Relaxed structures: P4/nmm WO3(001) on I41/a AgTcO4(001)

1 cell of WO3(001) on 1 of AgTcO4(001), with [010] along [100]; the film is strained by −1.4% and −1.4% in the plane and +1.7% along its normal. The learned potential PET-MAD placed the film on the substrate, for up to three pairs of terminations. DFT then relaxed up to 6 Å on each side of the interface, with the rest of the substrate held and the rest of the film rigid, and the same atoms of each slab alone.

The interface (8 Ag, 68 O, 8 Tc and 12 W atoms), relaxed in r2SCAN+rVV10:
96
Lattice="5.2266 0 0 0 5.2266 0 0 0 60.48" pbc="T T F"
O 3.758 0.839 6.583
O 1.46 4.388 6.582
Tc 2.61 5.226 7.531
Ag 5.222 2.612 7.665
O 1.785 1.201 8.478
O 3.436 4.027 8.481
O 4.447 1.225 9.571
O 0.774 4.006 9.564
Ag 2.609 2.612 10.447
Tc 5.226 0.001 10.51
O 1.219 0.755 11.469
O 4.009 4.471 11.47
O 4 1.883 12.456
O 1.227 3.343 12.456
Ag 2.613 0 13.422
Tc 0 2.613 13.422
O 0.73 1.387 14.388
O 4.497 3.84 14.388
O 3.343 1.387 15.317
O 1.883 3.84 15.317
Ag 0 0 16.284
Tc 2.613 2.613 16.284
O 1.387 1.883 17.25
O 3.84 3.343 17.25
O 3.84 0.73 18.179
O 1.387 4.497 18.179
Tc 2.613 0 19.145
Ag 0 2.613 19.145
O 1.883 1.227 20.111
O 3.343 4 20.111
O 4.497 1.227 21.04
O 0.73 4 21.04
Tc 0 0 22.006
Ag 2.613 2.613 22.006
O 1.227 0.73 22.973
O 4 4.497 22.973
O 3.964 1.863 23.881
O 1.251 3.36 23.92
Tc 5.193 2.634 24.822
Ag 2.582 0.024 24.995
O 0.638 1.422 25.848
O 4.438 3.862 25.763
O 1.96 3.829 27.127
O 3.031 1.243 27.197
Ag 0.145 0.043 27.589
Tc 2.837 2.698 28.102
O 4.377 3.304 28.478
O 4.571 0.583 29.59
O 1.954 2.469 29.574
W 4.612 0.224 31.28
O 3.475 3.987 31.391
O 0.909 4.403 31.396
O 3.086 1.368 31.736
O 0.45 1.817 31.728
W 1.975 2.819 31.877
O 4.652 0.178 33.505
O 2.026 3.023 33.601
W 4.655 0.252 35.241
O 3.198 1.43 35.541
O 0.586 1.708 35.541
O 3.473 4.051 35.545
O 0.859 4.316 35.539
W 2.04 2.875 35.841
O 4.648 0.262 37.484
O 2.033 2.876 37.584
W 4.653 0.264 39.227
O 3.198 1.43 39.528
O 0.586 1.708 39.528
O 3.473 4.051 39.532
O 0.859 4.316 39.527
W 2.04 2.875 39.829
O 4.648 0.262 41.471
O 2.033 2.876 41.571
W 4.653 0.264 43.214
O 3.198 1.43 43.515
O 0.586 1.708 43.516
O 3.473 4.051 43.52
O 0.859 4.316 43.514
W 2.04 2.875 43.816
O 4.648 0.262 45.458
O 2.033 2.876 45.559
W 4.653 0.264 47.202
O 3.198 1.43 47.502
O 0.586 1.708 47.503
O 3.473 4.051 47.507
O 0.859 4.316 47.501
W 2.04 2.875 47.803
O 4.649 0.262 49.516
O 2.033 2.879 49.545
W 4.653 0.265 51.227
O 3.206 1.392 51.669
O 0.548 1.704 51.664
O 3.512 4.054 51.673
O 0.854 4.357 51.67
W 2.041 2.875 51.975
O 2.032 2.877 53.657

The strained slab of P4/nmm WO3(001) alone (36 O and 12 W atoms), relaxed in r2SCAN+rVV10:
48
Lattice="5.2266 0 0 0 5.2266 0 0 0 38.4" pbc="T T F"
O 4.645 0.261 7.122
W 4.649 0.264 8.806
O 3.16 1.44 9.115
O 0.597 1.748 9.111
O 3.467 4.006 9.119
O 0.903 4.31 9.114
W 2.036 2.876 9.562
O 4.647 0.265 11.169
O 2.033 2.874 11.285
W 4.653 0.264 12.906
O 3.198 1.429 13.226
O 0.586 1.708 13.227
O 3.473 4.05 13.231
O 0.858 4.315 13.225
W 2.039 2.875 13.527
O 4.647 0.261 15.17
O 2.033 2.875 15.27
W 4.653 0.264 16.913
O 3.198 1.429 17.213
O 0.586 1.708 17.214
O 3.473 4.05 17.218
O 0.858 4.315 17.212
W 2.039 2.875 17.514
O 4.647 0.261 19.157
O 2.033 2.875 19.257
W 4.653 0.264 20.9
O 3.198 1.429 21.201
O 0.586 1.708 21.201
O 3.473 4.05 21.205
O 0.858 4.315 21.2
W 2.039 2.875 21.502
O 4.647 0.261 23.144
O 2.033 2.875 23.244
W 4.653 0.264 24.887
O 3.198 1.429 25.188
O 0.586 1.708 25.188
O 3.473 4.05 25.192
O 0.858 4.315 25.187
W 2.039 2.875 25.489
O 4.648 0.261 27.202
O 2.033 2.879 27.23
W 4.652 0.264 28.913
O 0.547 1.703 29.35
O 3.205 1.391 29.355
O 3.511 4.054 29.359
O 0.854 4.357 29.356
W 2.04 2.875 29.66
O 2.031 2.876 31.343
